Relaxed structures from a DFT study of acetic acid adsorbed on Ru(0001), with a quarter layer of O in hcp hollows (2×2)

They can include metastable forms and reference structures, such as a clean host or a free molecule. Learned potentials proposed many of the starting structures, and made any amorphous part.

A slab (C2H4O6Ru64), relaxed in r2SCAN+rVV10 with the first 32 atoms held:
76
Lattice="10.788 0 0 -5.394 9.3427 0 0 0 28" pbc="T T F"
Ru 0 1.557 5
Ru 2.697 1.557 5
Ru 5.394 1.557 5
Ru 8.091 1.557 5
Ru -1.349 3.893 5
Ru 1.349 3.893 5
Ru 4.045 3.893 5
Ru 6.743 3.893 5
Ru -2.697 6.229 5
Ru 0 6.229 5
Ru 2.697 6.229 5
Ru 5.394 6.229 5
Ru -4.045 8.564 5
Ru -1.349 8.564 5
Ru 1.349 8.564 5
Ru 4.045 8.564 5
Ru 1.349 0.779 7.126
Ru 4.045 0.779 7.126
Ru 6.743 0.779 7.126
Ru 9.44 0.779 7.126
Ru 0 3.114 7.126
Ru 2.697 3.114 7.126
Ru 5.394 3.114 7.126
Ru 8.091 3.114 7.126
Ru -1.349 5.45 7.126
Ru 1.349 5.45 7.126
Ru 4.045 5.45 7.126
Ru 6.743 5.45 7.126
Ru -2.697 7.786 7.126
Ru 0 7.786 7.126
Ru 2.697 7.786 7.126
Ru 5.394 7.786 7.126
Ru 0.006 1.553 9.216
Ru 5.402 1.552 9.215
Ru -2.69 6.225 9.211
Ru 2.703 6.226 9.215
Ru 2.701 1.531 9.272
Ru 8.095 1.527 9.271
Ru -1.321 3.905 9.273
Ru 1.332 3.903 9.271
Ru 4.069 3.902 9.27
Ru 6.72 3.909 9.264
Ru 0.004 6.199 9.273
Ru 5.399 6.2 9.274
Ru -4.019 8.575 9.275
Ru -1.374 8.576 9.265
Ru 1.377 8.576 9.271
Ru 4.02 8.579 9.271
Ru 3.974 0.721 11.345
Ru 2.707 3.109 11.311
Ru 8.086 3.111 11.265
Ru 5.409 3.205 11.341
Ru 0.001 7.791 11.265
Ru 5.392 7.787 11.269
Ru 1.43 0.718 11.358
Ru 6.824 0.732 11.371
Ru 9.359 0.735 11.365
Ru -0.012 3.202 11.352
Ru -1.263 5.401 11.362
Ru 1.267 5.417 11.352
Ru 4.139 5.411 11.357
Ru 6.668 5.406 11.362
Ru -2.696 7.872 11.362
Ru 2.695 7.876 11.366
O 0.011 1.553 12.486
O 5.377 1.567 12.541
O -2.692 6.226 12.493
O 2.709 6.221 12.488
O 2.532 3.234 13.431
H 4.638 2.105 13.849
C 3.096 3.072 14.52
O 4.227 2.449 14.7
H 1.408 3.638 15.671
C 2.492 3.643 15.757
H 2.818 4.684 15.832
H 2.826 3.109 16.642

A slab (C2H4O6Ru64), relaxed in r2SCAN+rVV10 with the first 32 atoms held:
76
Lattice="10.788 0 0 -5.394 9.3427 0 0 0 28" pbc="T T F"
Ru 0 1.557 5
Ru 2.697 1.557 5
Ru 5.394 1.557 5
Ru 8.091 1.557 5
Ru -1.349 3.893 5
Ru 1.349 3.893 5
Ru 4.045 3.893 5
Ru 6.743 3.893 5
Ru -2.697 6.229 5
Ru 0 6.229 5
Ru 2.697 6.229 5
Ru 5.394 6.229 5
Ru -4.045 8.564 5
Ru -1.349 8.564 5
Ru 1.349 8.564 5
Ru 4.045 8.564 5
Ru 1.349 0.779 7.126
Ru 4.045 0.779 7.126
Ru 6.743 0.779 7.126
Ru 9.44 0.779 7.126
Ru 0 3.114 7.126
Ru 2.697 3.114 7.126
Ru 5.394 3.114 7.126
Ru 8.091 3.114 7.126
Ru -1.349 5.45 7.126
Ru 1.349 5.45 7.126
Ru 4.045 5.45 7.126
Ru 6.743 5.45 7.126
Ru -2.697 7.786 7.126
Ru 0 7.786 7.126
Ru 2.697 7.786 7.126
Ru 5.394 7.786 7.126
Ru 0.007 1.555 9.216
Ru 5.401 1.553 9.211
Ru -2.689 6.224 9.215
Ru 2.702 6.225 9.216
Ru 2.702 1.529 9.275
Ru 8.095 1.528 9.273
Ru -1.32 3.905 9.27
Ru 1.323 3.908 9.271
Ru 4.072 3.903 9.274
Ru 6.717 3.905 9.264
Ru 0.004 6.198 9.27
Ru 5.398 6.203 9.271
Ru -4.021 8.574 9.271
Ru -1.371 8.581 9.264
Ru 1.376 8.576 9.273
Ru 4.029 8.574 9.271
Ru 2.695 3.116 11.269
Ru 8.091 3.12 11.265
Ru 6.671 5.392 11.343
Ru -0.004 7.783 11.265
Ru 5.403 7.781 11.311
Ru -2.682 7.877 11.344
Ru 1.442 0.739 11.358
Ru 3.972 0.735 11.362
Ru 6.828 0.73 11.362
Ru 9.357 0.746 11.352
Ru -0.002 3.206 11.365
Ru 5.395 3.201 11.362
Ru -1.267 5.403 11.37
Ru 1.268 5.407 11.365
Ru 4.127 5.389 11.357
Ru 2.685 7.874 11.353
O 0.01 1.55 12.486
O 5.399 1.555 12.493
O -2.714 6.239 12.54
O 2.709 6.223 12.487
O 5.212 7.888 13.431
H -3.516 6.673 13.848
C 5.688 7.567 14.526
O -3.984 6.918 14.704
H 4.31 8.755 15.618
C 4.954 7.895 15.781
H 4.328 7.037 16.038
H 5.648 8.066 16.601

A slab (C2H4O6Ru64), relaxed in r2SCAN+rVV10 with the first 32 atoms held:
76
Lattice="10.788 0 0 -5.394 9.3427 0 0 0 28" pbc="T T F"
Ru 0 1.557 5
Ru 2.697 1.557 5
Ru 5.394 1.557 5
Ru 8.091 1.557 5
Ru -1.349 3.893 5
Ru 1.349 3.893 5
Ru 4.045 3.893 5
Ru 6.743 3.893 5
Ru -2.697 6.229 5
Ru 0 6.229 5
Ru 2.697 6.229 5
Ru 5.394 6.229 5
Ru -4.045 8.564 5
Ru -1.349 8.564 5
Ru 1.349 8.564 5
Ru 4.045 8.564 5
Ru 1.349 0.779 7.126
Ru 4.045 0.779 7.126
Ru 6.743 0.779 7.126
Ru 9.44 0.779 7.126
Ru 0 3.114 7.126
Ru 2.697 3.114 7.126
Ru 5.394 3.114 7.126
Ru 8.091 3.114 7.126
Ru -1.349 5.45 7.126
Ru 1.349 5.45 7.126
Ru 4.045 5.45 7.126
Ru 6.743 5.45 7.126
Ru -2.697 7.786 7.126
Ru 0 7.786 7.126
Ru 2.697 7.786 7.126
Ru 5.394 7.786 7.126
Ru 0.008 1.552 9.215
Ru 5.4 1.552 9.216
Ru -2.69 6.226 9.216
Ru 2.704 6.225 9.211
Ru 2.702 1.526 9.274
Ru 8.096 1.537 9.274
Ru -1.324 3.901 9.27
Ru 1.325 3.907 9.27
Ru 4.073 3.903 9.274
Ru 6.721 3.904 9.268
Ru 0.008 6.201 9.267
Ru 5.396 6.2 9.268
Ru -4.016 8.575 9.271
Ru -1.374 8.578 9.267
Ru 1.377 8.575 9.273
Ru 4.021 8.578 9.27
Ru 2.696 3.112 11.269
Ru 8.091 3.126 11.311
Ru -1.253 5.411 11.344
Ru 6.658 5.415 11.345
Ru -0.004 7.784 11.265
Ru 5.398 7.784 11.265
Ru 1.435 0.727 11.366
Ru 3.968 0.731 11.365
Ru 6.822 0.718 11.355
Ru 9.37 0.723 11.352
Ru 0.013 3.206 11.355
Ru 5.383 3.204 11.356
Ru 1.274 5.408 11.361
Ru 4.13 5.403 11.363
Ru -2.697 7.869 11.369
Ru 2.697 7.874 11.361
O 0.004 1.56 12.487
O 5.403 1.557 12.485
O -2.691 6.198 12.541
O 2.704 6.223 12.493
O 8.109 2.908 13.431
H -2.625 5.296 13.85
C 8.211 3.478 14.523
O -2.558 4.769 14.704
H 7.814 1.734 15.662
C 8.358 2.67 15.767
H -1.37 2.432 15.886
H 8.026 3.228 16.639

A slab (C2H4O6Ru64), relaxed in r2SCAN+rVV10 with the first 32 atoms held:
76
Lattice="10.788 0 0 -5.394 9.3427 0 0 0 28" pbc="T T F"
Ru 0 1.557 5
Ru 2.697 1.557 5
Ru 5.394 1.557 5
Ru 8.091 1.557 5
Ru -1.349 3.893 5
Ru 1.349 3.893 5
Ru 4.045 3.893 5
Ru 6.743 3.893 5
Ru -2.697 6.229 5
Ru 0 6.229 5
Ru 2.697 6.229 5
Ru 5.394 6.229 5
Ru -4.045 8.564 5
Ru -1.349 8.564 5
Ru 1.349 8.564 5
Ru 4.045 8.564 5
Ru 1.349 0.779 7.126
Ru 4.045 0.779 7.126
Ru 6.743 0.779 7.126
Ru 9.44 0.779 7.126
Ru 0 3.114 7.126
Ru 2.697 3.114 7.126
Ru 5.394 3.114 7.126
Ru 8.091 3.114 7.126
Ru -1.349 5.45 7.126
Ru 1.349 5.45 7.126
Ru 4.045 5.45 7.126
Ru 6.743 5.45 7.126
Ru -2.697 7.786 7.126
Ru 0 7.786 7.126
Ru 2.697 7.786 7.126
Ru 5.394 7.786 7.126
Ru 0.007 1.555 9.216
Ru 5.401 1.554 9.211
Ru -2.689 6.223 9.215
Ru 2.703 6.223 9.216
Ru 2.704 1.53 9.268
Ru 8.093 1.529 9.268
Ru -1.319 3.903 9.271
Ru 1.323 3.907 9.268
Ru 4.074 3.903 9.274
Ru 6.718 3.907 9.27
Ru 0.005 6.198 9.273
Ru 5.399 6.208 9.274
Ru -4.02 8.573 9.27
Ru -1.372 8.578 9.27
Ru 1.376 8.574 9.274
Ru 4.024 8.576 9.268
Ru 1.444 0.74 11.346
Ru 9.355 0.744 11.344
Ru 2.693 3.113 11.265
Ru 8.096 3.113 11.265
Ru 0 7.784 11.269
Ru 5.395 7.798 11.31
Ru 3.971 0.737 11.362
Ru 6.827 0.731 11.363
Ru 0 3.198 11.37
Ru 5.395 3.202 11.362
Ru -1.262 5.398 11.366
Ru 1.271 5.403 11.365
Ru 4.125 5.39 11.355
Ru 6.674 5.394 11.352
Ru -2.683 7.877 11.355
Ru 2.686 7.875 11.356
O 0.007 1.527 12.541
O 5.401 1.551 12.494
O -2.692 6.231 12.486
O 2.707 6.23 12.487
O 5.411 7.581 13.43
H 0.01 0.625 13.855
C 5.412 8.149 14.527
O 0.018 0.097 14.711
H 5.972 6.433 15.634
C 5.383 7.336 15.776
H 4.348 7.033 15.951
H 5.732 7.91 16.63

A slab (O4Ru64), relaxed in r2SCAN+rVV10 with the first 32 atoms held:
68
Lattice="10.788 0 0 -5.394 9.3427 0 0 0 24" pbc="T T F"
Ru 0 1.557 5
Ru 2.697 1.557 5
Ru 5.394 1.557 5
Ru 8.091 1.557 5
Ru -1.349 3.893 5
Ru 1.349 3.893 5
Ru 4.045 3.893 5
Ru 6.743 3.893 5
Ru -2.697 6.229 5
Ru 0 6.229 5
Ru 2.697 6.229 5
Ru 5.394 6.229 5
Ru -4.045 8.564 5
Ru -1.349 8.564 5
Ru 1.349 8.564 5
Ru 4.045 8.564 5
Ru 1.349 0.779 7.126
Ru 4.045 0.779 7.126
Ru 6.743 0.779 7.126
Ru 9.44 0.779 7.126
Ru 0 3.114 7.126
Ru 2.697 3.114 7.126
Ru 5.394 3.114 7.126
Ru 8.091 3.114 7.126
Ru -1.349 5.45 7.126
Ru 1.349 5.45 7.126
Ru 4.045 5.45 7.126
Ru 6.743 5.45 7.126
Ru -2.697 7.786 7.126
Ru 0 7.786 7.126
Ru 2.697 7.786 7.126
Ru 5.394 7.786 7.126
Ru 0.007 1.553 9.215
Ru 5.401 1.553 9.215
Ru -2.69 6.225 9.215
Ru 2.704 6.225 9.215
Ru 2.702 1.527 9.274
Ru 8.096 1.527 9.273
Ru -1.32 3.903 9.272
Ru 1.322 3.908 9.27
Ru 4.074 3.904 9.273
Ru 6.716 3.908 9.269
Ru 0.005 6.199 9.272
Ru 5.399 6.199 9.272
Ru -4.017 8.575 9.272
Ru -1.375 8.58 9.269
Ru 1.377 8.575 9.273
Ru 4.019 8.579 9.269
Ru 2.697 3.115 11.267
Ru 8.089 3.115 11.266
Ru -0.001 7.787 11.266
Ru 5.393 7.787 11.267
Ru 1.434 0.73 11.364
Ru 3.969 0.735 11.363
Ru 6.828 0.729 11.364
Ru 9.364 0.735 11.362
Ru 0 3.203 11.363
Ru 5.394 3.203 11.363
Ru -1.264 5.401 11.363
Ru 1.272 5.406 11.363
Ru 4.13 5.401 11.363
Ru 6.667 5.407 11.361
Ru -2.697 7.873 11.362
Ru 2.697 7.873 11.363
O 0.008 1.554 12.491
O 5.4 1.554 12.491
O -2.692 6.226 12.492
O 2.704 6.223 12.492

A slab (C2H4O6Ru64), relaxed in rev-vdW-DF2 with the first 32 atoms held:
76
Lattice="10.8452 0 0 -5.4226 9.3922 0 0 0 28.1484" pbc="T T F"
Ru 0 1.565 5.027
Ru 2.711 1.565 5.027
Ru 5.423 1.565 5.027
Ru 8.134 1.565 5.027
Ru -1.356 3.914 5.027
Ru 1.356 3.914 5.027
Ru 4.066 3.914 5.027
Ru 6.779 3.914 5.027
Ru -2.711 6.262 5.027
Ru 0 6.262 5.027
Ru 2.711 6.262 5.027
Ru 5.423 6.262 5.027
Ru -4.066 8.609 5.027
Ru -1.356 8.609 5.027
Ru 1.356 8.609 5.027
Ru 4.066 8.609 5.027
Ru 1.356 0.783 7.164
Ru 4.066 0.783 7.164
Ru 6.779 0.783 7.164
Ru 9.49 0.783 7.164
Ru 0 3.131 7.164
Ru 2.711 3.131 7.164
Ru 5.423 3.131 7.164
Ru 8.134 3.131 7.164
Ru -1.356 5.479 7.164
Ru 1.356 5.479 7.164
Ru 4.066 5.479 7.164
Ru 6.779 5.479 7.164
Ru -2.711 7.827 7.164
Ru 0 7.827 7.164
Ru 2.711 7.827 7.164
Ru 5.423 7.827 7.164
Ru 2.715 1.539 9.321
Ru 8.137 1.538 9.32
Ru 0.006 1.563 9.266
Ru 5.429 1.562 9.263
Ru -1.33 3.925 9.317
Ru 1.332 3.928 9.317
Ru 4.092 3.924 9.321
Ru 6.755 3.924 9.311
Ru 0.003 6.234 9.317
Ru 5.425 6.238 9.319
Ru -2.704 6.257 9.266
Ru 2.716 6.258 9.266
Ru -4.046 8.619 9.319
Ru -1.376 8.625 9.31
Ru 1.381 8.621 9.32
Ru 4.052 8.618 9.32
Ru 2.709 3.132 11.33
Ru 8.134 3.136 11.327
Ru -0.005 7.824 11.327
Ru 1.448 0.746 11.416
Ru 3.994 0.741 11.421
Ru 6.861 0.735 11.422
Ru 9.409 0.752 11.412
Ru -0.003 3.22 11.424
Ru 5.423 3.215 11.421
Ru -1.277 5.434 11.43
Ru 1.277 5.437 11.424
Ru 4.145 5.418 11.417
Ru 6.709 5.422 11.401
Ru 5.433 7.821 11.378
Ru -2.696 7.916 11.4
Ru 2.697 7.913 11.411
O 0.01 1.559 12.554
O 5.427 1.563 12.56
O -2.731 6.273 12.607
O 2.722 6.257 12.553
O 5.259 7.929 13.502
H -3.487 6.751 13.931
C 5.781 7.692 14.606
O -3.936 7.049 14.794
H 4.032 8.125 15.742
C 5.12 8.185 15.855
H 5.386 9.246 15.984
H 5.46 7.625 16.733

A slab (C2H4O6Ru64), relaxed in vdW-DF2 with the first 32 atoms held:
76
Lattice="11.1785 0 0 -5.5893 9.6809 0 0 0 29.0136" pbc="T T F"
Ru 0 1.613 5.181
Ru 2.795 1.613 5.181
Ru 5.589 1.613 5.181
Ru 8.384 1.613 5.181
Ru -1.398 4.034 5.181
Ru 1.398 4.034 5.181
Ru 4.191 4.034 5.181
Ru 6.987 4.034 5.181
Ru -2.795 6.455 5.181
Ru 0 6.455 5.181
Ru 2.795 6.455 5.181
Ru 5.589 6.455 5.181
Ru -4.191 8.874 5.181
Ru -1.398 8.874 5.181
Ru 1.398 8.874 5.181
Ru 4.191 8.874 5.181
Ru 1.398 0.807 7.384
Ru 4.191 0.807 7.384
Ru 6.987 0.807 7.384
Ru 9.782 0.807 7.384
Ru 0 3.227 7.384
Ru 2.795 3.227 7.384
Ru 5.589 3.227 7.384
Ru 8.384 3.227 7.384
Ru -1.398 5.647 7.384
Ru 1.398 5.647 7.384
Ru 4.191 5.647 7.384
Ru 6.987 5.647 7.384
Ru -2.795 8.068 7.384
Ru 0 8.068 7.384
Ru 2.795 8.068 7.384
Ru 5.589 8.068 7.384
Ru 0.005 1.612 9.543
Ru 5.596 1.61 9.539
Ru -2.788 6.45 9.543
Ru 2.799 6.451 9.543
Ru 2.798 1.581 9.61
Ru 8.387 1.58 9.61
Ru -1.367 4.049 9.607
Ru 4.221 4.047 9.61
Ru 6.958 4.047 9.599
Ru 1.367 4.051 9.605
Ru 0.002 6.42 9.607
Ru 5.591 6.427 9.61
Ru -4.167 8.886 9.61
Ru -1.423 8.892 9.599
Ru 1.429 8.888 9.61
Ru 4.174 8.885 9.612
Ru 2.792 3.229 11.669
Ru 8.384 3.233 11.667
Ru -0.004 8.065 11.667
Ru 5.602 8.06 11.721
Ru 1.505 0.763 11.772
Ru 4.108 0.758 11.775
Ru 7.083 0.751 11.778
Ru 9.686 0.769 11.767
Ru -0.004 3.334 11.78
Ru 5.59 3.325 11.775
Ru -1.305 5.594 11.79
Ru 1.303 5.598 11.78
Ru 4.284 5.576 11.771
Ru 6.902 5.578 11.753
Ru -2.777 8.176 11.755
Ru 2.78 8.169 11.768
O 0.011 1.608 12.895
O 5.595 1.611 12.905
O 2.806 6.447 12.896
O -2.82 6.469 12.947
O 5.46 8.136 13.957
H -3.639 6.915 14.387
C 5.934 7.815 15.06
O -4.101 7.155 15.244
H 4.521 8.966 16.175
C 5.203 8.135 16.34
H 4.621 7.257 16.633
H 5.906 8.359 17.141
